Relaxed point defects in CuAg2PS4 (P-421m)

Each is one defect in a periodic cell, named by the atoms that it adds and removes. Nearby atoms may have rearranged, and its site needn't be the most stable one. Unless it was free, the lattice is the bulk crystal's, which may come from another functional.

One interstitial P atom (Ag16Cu8P9S32, charge +1), loosely relaxed in r2SCAN:
65
Lattice="-11.1413 0 0 0 -11.1413 0 -5.5706 -5.5706 10.3286" pbc="T T T"
Cu -8.275 -2.697 0.04
Cu -5.639 -0.066 0.032
Cu -11.219 -11.056 0.587
S -1.327 -9.227 0.864
S -6.723 -9.404 1.004
S -9.975 -6.925 0.999
S -4.386 -7.062 1.089
S -1.254 -3.967 1.138
S -6.75 -3.95 1.199
S -9.959 -1.681 1.23
S -4.378 -1.589 1.2
Ag -7.797 -11.445 2.056
P -11.231 -8.105 2.118
Ag -2.514 -11.098 2.193
P -5.496 -8.332 2.285
Ag -8.282 -5.58 2.433
Ag -2.709 -5.635 2.398
P -11.187 -2.88 2.417
P -5.503 -2.82 2.432
P -9.893 -9.759 2.609
S -4.297 -9.574 3.402
S -12.437 -12.839 3.55
S -12.251 -7.191 3.602
S -6.654 -7.193 3.578
S -10.057 -4.09 3.618
S -4.32 -4.031 3.589
S -6.624 -12.833 3.73
S -10.242 -9.989 4.569
Ag -8.215 -8.703 4.619
Ag -8.358 -2.978 5.045
Ag -5.584 -10.873 5.111
Ag -2.928 -8.339 5.118
Ag -5.61 -5.458 5.204
Ag -2.981 -13.849 5.28
Ag -11.103 -5.684 5.372
Ag -11.517 -11.973 5.658
S -12.796 -9.977 6.63
S -9.286 -6.844 6.626
S -7.222 -9.852 6.709
S -4.006 -6.748 6.731
S -12.814 -4.398 6.676
S -9.393 -12.531 6.818
S -4.119 -12.206 6.757
S -7.148 -4.324 6.808
Ag -11.101 -8.316 7.71
Ag -11.26 -13.954 7.928
P -13.988 -11.054 7.891
P -8.375 -11.106 7.872
P -13.939 -5.589 7.92
P -8.318 -5.592 7.922
Ag -5.454 -13.979 8.014
Ag -5.66 -8.29 8.005
S -9.632 -15.614 9.089
S -12.779 -12.247 9.107
S -7.151 -12.229 9.092
S -9.588 -9.914 9.069
S -15.073 -9.811 9.121
S -12.686 -6.805 9.069
S -15.081 -15.616 9.237
S -7.157 -6.686 9.272
Cu -8.593 -13.802 10.009
Cu -14.029 -13.813 10.206
Cu -5.617 -10.933 10.17
Cu -11.181 -11.064 10.261
Cu -8.401 -8.337 10.283

One interstitial P atom (Ag16Cu8P9S32, charge +2, atomic moments summing to 0.7 μB), loosely relaxed in r2SCAN:
65
Lattice="-11.1413 0 0 0 -11.1413 0 -5.5706 -5.5706 10.3286" pbc="T T T"
Cu -0.064 -11.076 0.016
Cu -8.377 -8.302 0.022
Cu -0.017 -5.591 0.026
Cu -2.782 -8.275 0.068
Cu -8.319 -3.032 0.192
Cu -5.204 -11.069 0.435
P -7.236 -1.008 0.366
S -10.075 -1.697 1.063
S -1.209 -9.505 1.225
S -6.642 -9.396 1.163
S -9.971 -7.159 1.212
S -6.653 -4.146 1.232
S -1.222 -4.055 1.224
S -4.197 -1.753 1.194
S -4.297 -7.066 1.272
Ag -8.788 -10.747 1.862
Ag -2.772 -11.146 2.448
P -5.509 -2.852 2.435
P -11.17 -2.845 2.409
P -11.154 -8.335 2.468
P -5.486 -8.262 2.476
Ag -8.343 -5.665 2.492
Ag -2.661 -5.631 2.574
S -6.726 -12.692 3.395
S -12.212 -12.687 3.593
S -9.936 -9.533 3.625
S -4.349 -9.526 3.624
S -9.904 -3.952 3.582
S -6.794 -7.279 3.689
S -4.365 -3.987 3.672
S -12.259 -7.215 3.764
Ag -8.296 -13.734 5.017
Ag -2.872 -13.621 5.033
Ag -5.614 -11.191 5.069
Ag -5.92 -5.375 5.051
Ag -2.961 -8.24 5.249
Ag -11.223 -5.322 5.169
Ag -11.091 -11.053 5.272
Ag -8.531 -8.355 5.358
S -4.24 -6.582 6.605
S -12.92 -4.204 6.625
S -9.532 -12.375 6.739
S -7.166 -10.007 6.689
S -12.83 -9.905 6.695
S -9.662 -6.608 6.747
S -4.025 -12.261 6.765
S -7.32 -4.272 6.761
Ag -10.869 -8.626 7.65
P -14.169 -5.386 7.702
Ag -5.594 -13.931 7.909
P -8.316 -11.2 7.902
P -13.926 -11.131 7.933
Ag -5.574 -8.409 7.916
Ag -11.149 -14.004 7.955
P -8.391 -5.532 7.961
S -12.909 -6.905 8.67
S -12.728 -12.325 9.144
S -7.169 -6.738 9.136
S -15.149 -15.479 9.166
S -7.137 -12.352 9.163
S -15.13 -9.969 9.197
S -9.471 -10.026 9.161
S -9.532 -15.478 9.255
Cu -11.08 -11.213 10.302
Cu -8.231 -8.432 10.256

S in place of one Ag atom (Ag15Cu8P8S33, charge +1), loosely relaxed in r2SCAN:
64
Lattice="-11.1413 0 0 0 -11.1413 0 -5.5706 -5.5706 10.3286" pbc="T T T"
Cu -11.153 -11.058 0.03
Cu -8.335 -8.327 0.007
Cu -2.741 -8.278 0.037
Cu -8.364 -2.684 0.048
Cu -0.081 -5.57 0.064
S -6.735 -9.554 1.117
S -4.411 -7.145 1.145
S -6.776 -3.948 1.143
S -4.398 -1.598 1.139
S -1.179 -9.491 1.225
S -9.944 -7.156 1.153
S -1.208 -3.932 1.203
S -9.985 -1.547 1.191
Ag -2.672 -11.284 2.371
Ag -8.211 -11.235 2.394
P -11.072 -8.352 2.429
P -5.537 -8.387 2.374
Ag -8.222 -5.67 2.38
Ag -2.664 -5.737 2.418
P -11.112 -2.784 2.428
P -5.551 -2.811 2.376
S -4.301 -9.585 3.513
S -9.867 -3.986 3.531
S -4.351 -4.048 3.502
S -9.824 -9.54 3.55
S -6.735 -7.301 3.631
S -12.269 -12.787 3.694
S -6.701 -12.833 3.65
S -12.142 -7.146 3.694
Ag -2.977 -8.01 4.936
Ag -11.03 -11.053 5.103
Ag -5.612 -11.042 5.091
Ag -5.641 -5.526 5.099
Ag -2.93 -2.799 5.118
Ag -8.515 -13.855 5.226
Ag -8.531 -8.235 5.274
Ag -10.93 -5.43 5.271
S -12.915 -9.942 6.615
S -4.036 -12.301 6.722
S -7.211 -9.953 6.682
S -12.813 -4.382 6.659
S -7.167 -4.324 6.723
S -9.636 -12.281 6.802
S -4.059 -6.75 6.755
S -9.582 -6.733 6.928
S -11.738 -8.817 7.714
Ag -11.118 -14.1 7.942
P -8.341 -11.134 7.925
P -13.955 -5.563 7.871
P -8.312 -5.537 7.941
Ag -5.537 -13.988 7.962
P -14.042 -11.231 8.023
Ag -5.604 -8.463 7.984
S -12.711 -12.34 9.12
S -7.141 -12.33 9.128
S -12.762 -6.764 9.117
S -15.056 -15.543 9.177
S -9.453 -15.502 9.229
S -15.115 -9.98 9.245
S -9.46 -9.949 9.175
S -7.091 -6.713 9.161
Cu -11.175 -5.602 10.234
Cu -11.136 -11.077 10.292
Cu -8.314 -8.301 10.294

S in place of one Cu atom (Ag16Cu7P8S33, charge +1), loosely relaxed in r2SCAN:
64
Lattice="-11.1413 0 0 0 -11.1413 0 -5.5706 -5.5706 10.3286" pbc="T T T"
Cu -8.236 -2.761 0.012
Cu -2.642 -2.74 0.153
S -10.054 -7.314 1.016
S -9.945 -1.757 1.143
S -6.774 -9.536 1.215
S -4.496 -7.072 1.186
S -4.418 -1.581 1.15
S -1.62 -9.468 1.319
S -1.144 -4.059 1.269
S -6.761 -3.969 1.278
Ag -8.247 -11.416 2.259
P -11.137 -8.426 2.371
P -5.577 -8.356 2.421
Ag -8.374 -5.8 2.356
P -10.994 -2.91 2.444
Ag -2.776 -5.675 2.471
P -5.535 -2.788 2.454
Ag -2.734 -11.561 2.606
S -9.9 -9.662 3.405
S -4.313 -9.553 3.523
S -12.308 -7.324 3.612
S -9.788 -4.092 3.63
S -4.255 -3.894 3.623
S -12.067 -12.851 3.742
S -6.594 -12.688 3.694
S -6.721 -7.199 3.677
Ag -8.449 -13.628 5.09
Ag -8.524 -8.335 5.078
Ag -10.761 -5.94 5.056
Ag -5.413 -5.497 5.128
Ag -11.048 -10.924 5.223
Ag -3.132 -8.204 5.24
Ag -13.828 -13.834 5.299
Ag -5.449 -10.94 5.274
S -12.624 -4.69 6.372
S -7.36 -4.42 6.534
S -12.881 -9.921 6.606
S -7.199 -9.839 6.746
S -4.01 -12.35 6.782
S -9.584 -12.233 6.802
S -4.11 -6.695 6.905
S -9.553 -6.962 6.998
Ag -11.413 -14.02 7.701
Ag -5.69 -14.118 7.791
P -13.792 -5.548 7.833
P -8.526 -5.433 7.838
P -13.929 -11.142 7.894
P -8.328 -11.091 7.939
Ag -11.331 -8.667 8.115
Ag -5.58 -8.437 8.095
S -14.729 -15.25 8.877
S -9.659 -15.373 9.062
S -7.116 -12.322 9.094
S -12.607 -12.246 9.08
S -12.664 -6.741 9.128
S -15.012 -9.987 9.226
S -9.416 -9.888 9.254
S -7.245 -6.53 9.326
S -6.158 -16.093 10.027
Cu -11.143 -16.634 10.323
Cu -13.716 -13.783 10.321
Cu -8.481 -13.689 10.303
Cu -5.561 -11.117 10.298
Cu -11.146 -10.962 10.303

S in place of one P atom (Ag16Cu8P7S33, charge +1), relaxed in r2SCAN:
64
Lattice="-11.1413 0 0 0 -11.1413 0 -5.5706 -5.5706 10.3286" pbc="T T T"
Cu -5.637 -11.143 0.01
Cu -8.343 -8.237 0.004
Cu -5.603 -5.554 0.007
Cu -8.341 -2.708 0.016
Cu -2.79 -2.745 0.009
S -1.238 -9.546 1.073
S -9.949 -7.112 1.066
S -6.776 -9.517 1.17
S -4.408 -7.155 1.163
S -6.767 -3.944 1.173
S -1.196 -3.944 1.164
S -9.975 -1.574 1.17
S -4.408 -1.584 1.169
Ag -2.663 -11.247 2.342
Ag -8.249 -5.692 2.339
Ag -8.229 -11.262 2.398
P -5.556 -8.371 2.407
Ag -2.706 -5.643 2.365
P -11.121 -2.796 2.405
P -5.546 -2.804 2.412
S -11.118 -8.376 2.455
S -4.324 -9.583 3.523
S -9.908 -4.027 3.521
S -9.889 -9.602 3.595
S -4.336 -4.012 3.558
S -12.26 -12.784 3.661
S -6.689 -12.809 3.68
S -12.266 -7.225 3.678
S -6.711 -7.231 3.66
Ag -8.485 -13.911 5.153
Ag -2.918 -13.837 5.154
Ag -11.127 -11.046 5.205
Ag -5.57 -11.025 5.151
Ag -8.454 -8.35 5.205
Ag -2.946 -8.285 5.17
Ag -11.189 -5.413 5.171
Ag -5.633 -5.446 5.154
S -12.808 -9.916 6.707
S -7.202 -9.932 6.732
S -9.588 -6.696 6.726
S -4.035 -6.688 6.731
S -12.817 -4.328 6.709
S -7.218 -4.327 6.745
S -9.572 -12.299 6.75
S -4.035 -12.283 6.766
Ag -11.094 -14.022 7.926
P -13.925 -11.141 7.913
P -8.358 -11.136 7.931
Ag -11.096 -8.425 7.923
Ag -5.497 -8.428 7.933
P -13.927 -5.567 7.921
P -8.351 -5.569 7.911
Ag -5.524 -13.996 7.991
S -12.692 -12.33 9.104
S -7.162 -12.326 9.149
S -12.714 -6.775 9.104
S -7.159 -6.795 9.106
S -15.07 -15.557 9.21
S -9.537 -15.568 9.2
S -15.059 -9.951 9.203
S -9.525 -9.965 9.187
Cu -8.384 -13.948 10.317
Cu -16.681 -11.102 10.312
Cu -5.677 -5.57 10.327

Ag in place of one S atom (Ag17Cu8P8S31, charge +1), loosely relaxed in r2SCAN:
64
Lattice="-11.1413 0 0 0 -11.1413 0 -5.5706 -5.5706 10.3286" pbc="T T T"
Cu -0.081 -11.121 0.012
Cu -2.768 -8.331 0.024
Cu -8.344 -2.661 0.034
Cu -5.533 -5.544 0.056
Ag -9.702 -6.911 0.747
S -6.713 -3.873 1.13
S -6.728 -9.653 1.24
S -1.182 -9.495 1.159
S -4.41 -7.185 1.176
S -1.31 -3.915 1.223
S -10.006 -1.591 1.153
S -4.353 -1.535 1.207
P -11.039 -8.289 2.324
Ag -2.621 -11.194 2.422
P -5.539 -8.406 2.417
P -11.138 -2.798 2.401
P -5.515 -2.757 2.415
Ag -8.334 -11.266 2.485
Ag -2.714 -5.707 2.463
Ag -8.005 -5.43 2.619
S -9.947 -9.597 3.528
S -9.945 -4.082 3.501
S -4.341 -9.582 3.593
S -6.786 -7.306 3.639
S -12.259 -7.226 3.637
S -4.357 -4.015 3.562
S -12.233 -12.806 3.7
S -6.707 -12.808 3.676
Ag -11.23 -5.49 5.15
Ag -5.671 -5.524 5.112
Ag -8.512 -2.802 5.136
Ag -2.928 -13.861 5.151
Ag -11.138 -11.02 5.207
Ag -5.62 -11.049 5.179
Ag -8.572 -8.39 5.188
Ag -2.806 -8.328 5.159
S -7.257 -9.937 6.721
S -4.037 -6.761 6.727
S -9.57 -6.66 6.688
S -12.832 -4.36 6.691
S -7.195 -4.329 6.715
S -9.636 -12.355 6.775
S -4.052 -12.311 6.8
S -12.813 -9.953 6.792
P -13.955 -11.174 7.943
P -8.416 -11.154 7.899
Ag -11.047 -8.366 7.894
P -13.938 -5.614 7.874
P -8.348 -5.549 7.898
Ag -5.516 -8.502 8.039
Ag -11.238 -14.015 8.061
Ag -5.566 -14.013 8.052
S -7.193 -12.319 9.134
S -12.71 -6.788 9.086
S -7.154 -6.767 9.1
S -15.09 -15.596 9.191
S -9.51 -15.533 9.173
S -9.552 -9.957 9.167
S -12.748 -12.296 9.285
S -15.049 -10.015 9.334
Cu -13.485 -14.222 9.976
Cu -5.891 -10.687 9.97
Cu -8.392 -8.284 10.289
Cu -11.15 -5.598 10.279

Ag in place of one S atom (Ag17Cu8P8S31, charge -1), loosely relaxed in r2SCAN:
64
Lattice="-11.1413 0 0 0 -11.1413 0 -5.5706 -5.5706 10.3286" pbc="T T T"
Cu -2.82 -2.753 0.017
Cu -5.613 -0.047 0.016
Cu -11.015 -11.164 0.05
S -1.133 -9.464 0.942
S -6.728 -9.48 1.111
S -9.907 -7.09 1.14
S -1.133 -3.91 1.114
S -4.44 -7.072 1.187
S -6.818 -4.012 1.26
S -9.848 -1.605 1.253
S -4.43 -1.633 1.251
Ag -8.004 -11.258 2.347
Ag -2.587 -11.142 2.264
P -11.135 -8.355 2.252
Ag -2.778 -5.415 2.302
P -5.528 -8.358 2.401
P -11.102 -2.784 2.425
P -5.591 -2.84 2.478
Ag -8.254 -5.655 2.721
S -9.955 -9.67 3.291
S -12.45 -7.241 3.352
S -4.283 -9.602 3.487
S -12.307 -12.74 3.604
S -10.152 -4.119 3.667
S -4.426 -4.049 3.68
S -6.725 -12.867 3.778
S -6.786 -7.471 3.756
Ag -11.148 -10.978 5.125
Ag -5.981 -5.52 5.133
Ag -5.664 -10.892 5.161
Ag -2.83 -8.322 5.176
Ag -8.465 -3.112 5.214
Ag -13.891 -2.848 5.192
Ag -9.387 -8.547 5.421
Ag -11.419 -6.526 5.526
Ag -8.818 -5.961 5.639
S -3.946 -12.211 6.598
S -7.358 -9.781 6.631
S -9.547 -12.29 6.668
S -4.01 -6.664 6.687
S -12.638 -4.498 6.66
S -12.683 -9.839 6.777
S -7.058 -4.232 7.016
P -13.884 -11.084 7.84
Ag -10.611 -7.826 7.78
Ag -11.019 -14.034 7.917
P -8.404 -11.063 7.856
Ag -5.603 -8.351 7.91
P -13.87 -5.598 7.886
Ag -5.306 -13.781 8.032
P -8.343 -5.592 8.109
S -12.696 -12.315 9.042
S -7.197 -12.216 9.101
S -15.086 -9.929 9.097
S -9.61 -9.87 9.089
S -12.651 -6.842 9.073
S -14.977 -15.562 9.186
S -7.07 -6.747 9.317
S -9.502 -15.497 9.36
Cu -13.903 -13.812 10.275
Cu -8.378 -13.753 10.328
Cu -11.203 -11.074 10.288
Cu -5.546 -11.116 10.261
Cu -13.884 -8.344 10.318

Ag in place of one S atom (Ag17Cu8P8S31, charge -3), loosely relaxed in r2SCAN:
64
Lattice="-11.1413 0 0 0 -11.1413 0 -5.5706 -5.5706 10.3286" pbc="T T T"
Cu -10.904 -11.197 0.124
Cu -2.814 -2.8 0.085
Cu -8.377 -2.718 0.067
Cu -5.539 -0.108 0.069
S -6.703 -9.49 1.017
S -1.195 -9.504 0.974
S -4.374 -7.087 0.984
S -9.937 -7.164 1.09
S -6.735 -3.911 1.218
S -1.131 -3.919 1.209
S -4.372 -1.608 1.366
S -9.823 -1.602 1.451
P -11.213 -8.334 2.223
P -5.541 -8.247 2.228
Ag -2.986 -5.335 2.25
Ag -8.589 -5.298 2.32
Ag -2.592 -11.12 2.397
Ag -7.901 -11.103 2.528
P -11.149 -2.788 2.568
P -5.566 -2.819 2.563
S -10.159 -9.788 3.234
S -6.834 -7.035 3.193
S -12.39 -7.061 3.291
S -4.349 -9.436 3.414
S -12.349 -12.765 3.755
S -10.173 -4.081 3.819
S -4.523 -4.083 3.789
S -6.759 -12.878 3.863
Ag -8.319 -8.916 4.484
Ag -6.055 -10.723 5.008
Ag -2.833 -8.149 5.022
Ag -11.101 -10.892 5.295
Ag -2.937 -13.977 5.355
Ag -8.591 -2.927 5.4
Ag -11.144 -7.043 5.452
Ag -6.166 -6.216 5.508
S -6.622 -8.663 6.261
S -4.174 -12.162 6.651
S -12.954 -9.872 6.686
Ag -8.868 -7.551 6.706
S -12.619 -4.471 6.67
S -9.648 -12.268 6.793
S -3.897 -6.67 6.755
S -7.101 -4.344 6.891
P -8.277 -10.982 7.787
Ag -11.161 -8.403 7.81
Ag -11.041 -14.059 7.861
P -14.035 -11.121 7.872
P -13.808 -5.549 7.916
Ag -5.509 -13.848 7.992
P -8.285 -5.645 8.059
Ag -5.34 -8.124 8.389
S -12.765 -12.302 9.028
S -7.24 -12.272 9.146
S -15.025 -15.528 9.154
S -9.561 -9.881 9.16
S -12.684 -6.792 9.186
S -9.535 -15.586 9.254
S -15.096 -9.986 9.268
S -7.091 -6.669 9.505
Cu -13.898 -13.868 10.236
Cu -8.383 -13.893 10.216
Cu -11.201 -11.065 10.214
Cu -5.651 -11.148 10.313

Ag in place of one S atom (Ag17Cu8P8S31, charge -2, atomic moments summing to 0.6 μB), relaxed in r2SCAN:
64
Lattice="-11.1413 0 0 0 -11.1413 0 -5.5706 -5.5706 10.3286" pbc="T T T"
Cu -8.356 -2.844 0.017
Cu -11.025 -0.084 0.017
S -1.049 -9.386 0.822
S -6.67 -9.514 1.062
S -1.169 -3.907 1.072
S -4.424 -7.088 1.215
S -9.832 -7.027 1.223
S -4.457 -1.658 1.223
S -6.85 -4.055 1.295
S -9.885 -1.61 1.261
Ag -2.589 -11.002 2.046
P -11.124 -8.321 2.239
Ag -8.097 -11.144 2.345
Ag -2.827 -5.331 2.327
P -5.507 -8.409 2.408
P -11.201 -2.741 2.423
P -5.618 -2.831 2.47
Ag -8.316 -5.522 2.97
S -10.019 -9.674 3.306
S -12.486 -7.245 3.309
S -12.471 -12.65 3.498
S -4.242 -9.66 3.475
S -6.783 -12.818 3.712
S -6.757 -7.518 3.738
S -4.467 -4.013 3.713
S -10.3 -3.988 3.758
Ag -11.202 -11.146 5.135
Ag -5.659 -10.941 5.148
Ag -6.164 -5.427 5.088
Ag -8.223 -3.336 5.143
Ag -2.823 -8.427 5.22
Ag -13.787 -2.936 5.212
Ag -9.469 -8.719 5.541
Ag -11.507 -6.747 5.527
Ag -8.918 -6.105 5.725
S -9.437 -12.323 6.606
S -3.892 -12.222 6.572
S -3.98 -6.613 6.619
S -7.321 -9.787 6.654
S -12.554 -4.539 6.677
S -12.631 -9.856 6.813
S -6.824 -4.07 7.189
P -13.872 -11.087 7.836
Ag -10.531 -7.753 7.839
Ag -10.975 -13.925 7.876
P -8.394 -11.066 7.871
Ag -5.566 -8.215 7.857
P -13.836 -5.612 7.88
P -8.206 -5.439 7.979
Ag -5.159 -13.581 8.244
S -12.711 -12.329 9.06
S -15.112 -9.922 9.05
S -9.654 -9.904 9.08
S -12.696 -6.891 9.088
S -14.934 -15.605 9.203
S -7.228 -12.19 9.164
S -9.518 -15.512 9.272
S -7.127 -6.739 9.272
Cu -13.916 -13.817 10.309
Cu -8.454 -13.798 10.312
Cu -16.634 -11.121 10.288
Cu -11.212 -11.105 10.323
Cu -8.441 -8.339 10.29
Cu -11.154 -5.665 10.262

Cu in place of one S atom (Ag16Cu9P8S31, charge +1), relaxed in r2SCAN:
64
Lattice="-11.1413 0 0 0 -11.1413 0 -5.5706 -5.5706 10.3286" pbc="T T T"
Cu -0.084 -11.127 0.009
Cu -2.769 -8.336 0.021
Cu -8.334 -2.663 0.032
Cu -5.536 -5.536 0.053
Cu -9.85 -7.081 0.844
S -6.73 -3.893 1.143
S -9.999 -1.587 1.147
S -6.742 -9.629 1.228
S -1.179 -9.497 1.156
S -4.409 -7.185 1.164
S -1.289 -3.926 1.216
S -4.367 -1.547 1.209
P -11.035 -8.285 2.303
Ag -2.631 -11.204 2.422
P -5.545 -8.394 2.409
Ag -8.163 -5.564 2.448
P -11.126 -2.802 2.392
P -5.53 -2.773 2.421
Ag -8.324 -11.268 2.479
Ag -2.726 -5.698 2.453
S -9.934 -9.575 3.51
S -9.925 -4.078 3.489
S -4.343 -9.567 3.589
S -6.79 -7.27 3.607
S -12.231 -7.197 3.613
S -4.361 -4.02 3.568
S -12.221 -12.806 3.691
S -6.71 -12.809 3.681
Ag -2.922 -13.854 5.141
Ag -2.782 -8.309 5.14
Ag -5.667 -5.533 5.127
Ag -8.518 -2.797 5.146
Ag -11.11 -11.024 5.197
Ag -5.611 -11.044 5.172
Ag -8.545 -8.371 5.179
Ag -11.207 -5.462 5.161
S -7.242 -9.929 6.727
S -9.572 -6.67 6.697
S -4.015 -6.744 6.727
S -12.822 -4.341 6.701
S -7.198 -4.334 6.72
S -9.616 -12.346 6.789
S -4.043 -12.305 6.79
S -12.803 -9.95 6.779
P -13.953 -11.164 7.939
P -8.392 -11.144 7.912
Ag -11.053 -8.376 7.9
P -13.927 -5.593 7.885
P -8.35 -5.552 7.904
Ag -5.557 -14 8.05
Ag -5.502 -8.481 8.024
Ag -11.229 -13.998 8.064
S -12.707 -6.776 9.094
S -7.156 -6.774 9.104
S -15.098 -15.578 9.202
S -9.515 -15.535 9.179
S -7.173 -12.325 9.152
S -9.537 -9.956 9.179
S -12.747 -12.286 9.273
S -15.047 -9.996 9.312
Cu -13.591 -14.13 10.055
Cu -5.799 -10.788 10.061
Cu -8.388 -8.288 10.307
Cu -11.154 -5.592 10.294

Cu in place of one S atom (Ag16Cu9P8S31, charge -1), loosely relaxed in r2SCAN:
64
Lattice="-11.1413 0 0 0 -11.1413 0 -5.5706 -5.5706 10.3286" pbc="T T T"
Cu -5.563 -11.126 0.036
Cu -2.777 -8.149 0.021
Cu -8.304 -2.775 0.009
Cu -10.976 -0.045 0.072
S -1.109 -9.47 0.952
S -6.725 -9.441 1.115
S -9.895 -7.077 1.108
S -1.112 -3.886 1.076
S -4.442 -7.066 1.209
S -4.405 -1.602 1.235
S -6.787 -3.991 1.255
S -9.823 -1.617 1.296
P -11.117 -8.332 2.237
Ag -2.784 -5.356 2.243
Ag -7.981 -11.23 2.34
Ag -2.596 -11.109 2.281
P -5.568 -8.31 2.432
P -11.095 -2.813 2.438
P -5.559 -2.813 2.471
Ag -8.268 -5.616 2.632
S -9.907 -9.619 3.273
S -12.438 -7.184 3.298
S -4.332 -9.576 3.504
S -12.323 -12.77 3.596
S -10.154 -4.137 3.682
S -4.388 -4.013 3.669
S -6.708 -12.847 3.76
S -6.819 -7.393 3.764
Ag -11.044 -11.098 5.041
Ag -2.889 -8.244 5.105
Ag -5.674 -10.895 5.188
Ag -5.838 -5.535 5.151
Ag -8.463 -3.083 5.158
Ag -13.872 -2.842 5.252
Ag -9.468 -8.605 5.455
Ag -11.501 -6.674 5.519
S -4.025 -12.282 6.647
S -12.815 -9.995 6.562
S -7.381 -9.77 6.632
S -9.533 -12.299 6.694
S -3.992 -6.687 6.733
S -12.612 -4.541 6.652
S -7.019 -4.179 6.906
Cu -9.507 -6.651 6.955
Ag -11.171 -8.392 7.706
P -13.93 -11.134 7.821
Ag -11.04 -14.054 7.907
P -8.403 -11.059 7.882
Ag -5.624 -8.374 7.912
P -13.844 -5.607 7.916
Ag -5.348 -13.856 8.075
P -8.214 -5.438 8.062
S -12.688 -12.31 9.019
S -7.175 -12.188 9.119
S -15.06 -9.914 9.077
S -9.597 -9.886 9.136
S -12.647 -6.813 9.145
S -14.943 -15.564 9.208
S -9.446 -15.438 9.34
S -7.038 -6.693 9.273
Cu -13.884 -13.791 10.262
Cu -16.652 -11.084 10.254
Cu -11.205 -11.085 10.302
Cu -8.372 -8.279 10.321

Cu in place of one S atom (Ag16Cu9P8S31, charge -3), loosely relaxed in r2SCAN:
64
Lattice="-11.1413 0 0 0 -11.1413 0 -5.5706 -5.5706 10.3286" pbc="T T T"
Cu -8.348 -2.771 0
S -1.14 -9.439 0.848
S -1.129 -3.868 1.041
S -6.721 -9.482 1.134
S -9.94 -1.541 1.084
S -4.444 -7.082 1.231
S -9.916 -7.041 1.177
S -4.434 -1.618 1.215
S -6.838 -4.006 1.263
Ag -8.16 -11.295 2.218
Ag -2.501 -11.129 2.242
P -11.166 -8.339 2.204
Ag -2.758 -5.292 2.261
P -5.549 -8.36 2.447
P -10.935 -2.879 2.411
P -5.594 -2.794 2.456
Ag -8.192 -5.344 2.973
S -12.611 -7.325 3.228
S -9.97 -9.606 3.28
S -12.265 -12.771 3.535
S -4.281 -9.651 3.477
S -6.72 -12.752 3.705
S -4.444 -3.997 3.67
S -6.781 -7.443 3.763
S -9.871 -4.824 4.657
Ag -11.153 -11.072 5.069
Ag -6.043 -5.42 5.136
Ag -8.209 -3.08 5.106
Ag -13.745 -2.882 5.131
Ag -5.605 -10.893 5.238
Ag -2.998 -8.433 5.289
Ag -11.656 -6.863 5.412
Ag -9.444 -8.617 5.51
Cu -9.472 -6.183 6.338
S -9.49 -12.301 6.622
S -3.906 -12.28 6.598
S -7.352 -9.791 6.648
S -4.04 -6.626 6.703
S -12.641 -4.549 6.658
S -12.678 -9.898 6.77
S -6.857 -4.125 7.122
Ag -11.016 -14.024 7.824
P -13.878 -11.127 7.845
Ag -10.783 -7.955 7.776
P -8.431 -11.065 7.869
Ag -5.568 -8.344 7.896
P -13.868 -5.586 7.911
P -8.249 -5.469 7.906
Ag -5.222 -13.644 8.232
S -12.69 -12.355 9.054
S -7.251 -12.204 9.135
S -15.081 -9.967 9.088
S -9.646 -9.903 9.114
S -12.675 -6.842 9.105
S -14.946 -15.572 9.234
S -9.514 -15.514 9.245
S -7.156 -6.756 9.182
Cu -13.929 -13.787 10.318
Cu -8.471 -13.784 10.292
Cu -11.222 -11.106 10.323
Cu -5.565 -11.115 10.268
Cu -8.403 -8.314 10.314
Cu -11.174 -5.589 10.322
Cu -5.568 -5.589 10.257

Cu in place of one S atom (Ag16Cu9P8S31, charge -2, atomic moments summing to 0.7 μB), loosely relaxed in r2SCAN:
64
Lattice="-11.1413 0 0 0 -11.1413 0 -5.5706 -5.5706 10.3286" pbc="T T T"
Cu -2.899 -2.761 0.007
Cu -5.621 -0.029 0.012
S -1.151 -9.472 0.899
S -1.139 -3.853 1.031
S -9.932 -1.516 1.068
S -6.749 -9.502 1.157
S -9.936 -7.068 1.156
S -4.453 -7.102 1.236
S -6.851 -4.021 1.246
S -4.474 -1.62 1.262
P -11.172 -8.35 2.232
Ag -8.181 -11.286 2.298
Ag -2.562 -11.134 2.288
Ag -2.736 -5.317 2.267
P -10.948 -2.843 2.382
P -5.557 -8.377 2.454
P -5.637 -2.83 2.474
Ag -8.187 -5.528 2.828
S -12.597 -7.326 3.282
S -9.973 -9.564 3.368
S -12.257 -12.754 3.53
S -4.324 -9.662 3.515
S -4.449 -4.02 3.664
S -6.839 -12.889 3.752
S -6.778 -7.448 3.792
S -10.007 -4.896 4.369
Ag -11.145 -11.066 5.095
Ag -13.774 -2.86 5.108
Ag -5.748 -10.988 5.156
Ag -2.904 -8.436 5.248
Ag -5.946 -5.474 5.185
Ag -8.252 -3.412 5.22
Ag -9.276 -8.406 5.486
Ag -11.611 -6.734 5.472
Cu -9.326 -5.876 6.172
S -9.466 -12.315 6.598
S -3.892 -12.219 6.553
S -7.344 -9.773 6.663
S -4.012 -6.667 6.696
S -12.657 -4.512 6.664
S -12.632 -9.87 6.79
S -6.801 -4.137 7.173
Ag -11.011 -13.981 7.838
P -13.864 -11.102 7.835
Ag -10.673 -7.85 7.788
P -8.433 -11.07 7.852
Ag -5.553 -8.343 7.927
P -13.877 -5.583 7.901
P -8.23 -5.445 7.969
Ag -5.193 -13.557 8.217
S -12.697 -12.353 9.049
S -7.264 -12.205 9.14
S -15.07 -9.965 9.098
S -9.669 -9.904 9.078
S -12.659 -6.832 9.08
S -14.973 -15.564 9.201
S -7.195 -6.78 9.201
S -9.528 -15.512 9.26
Cu -5.57 -5.586 10.241
Cu -13.92 -13.808 10.315
Cu -8.449 -13.796 10.317
Cu -11.217 -11.117 10.316
Cu -5.578 -11.111 10.264
Cu -13.912 -8.326 10.314
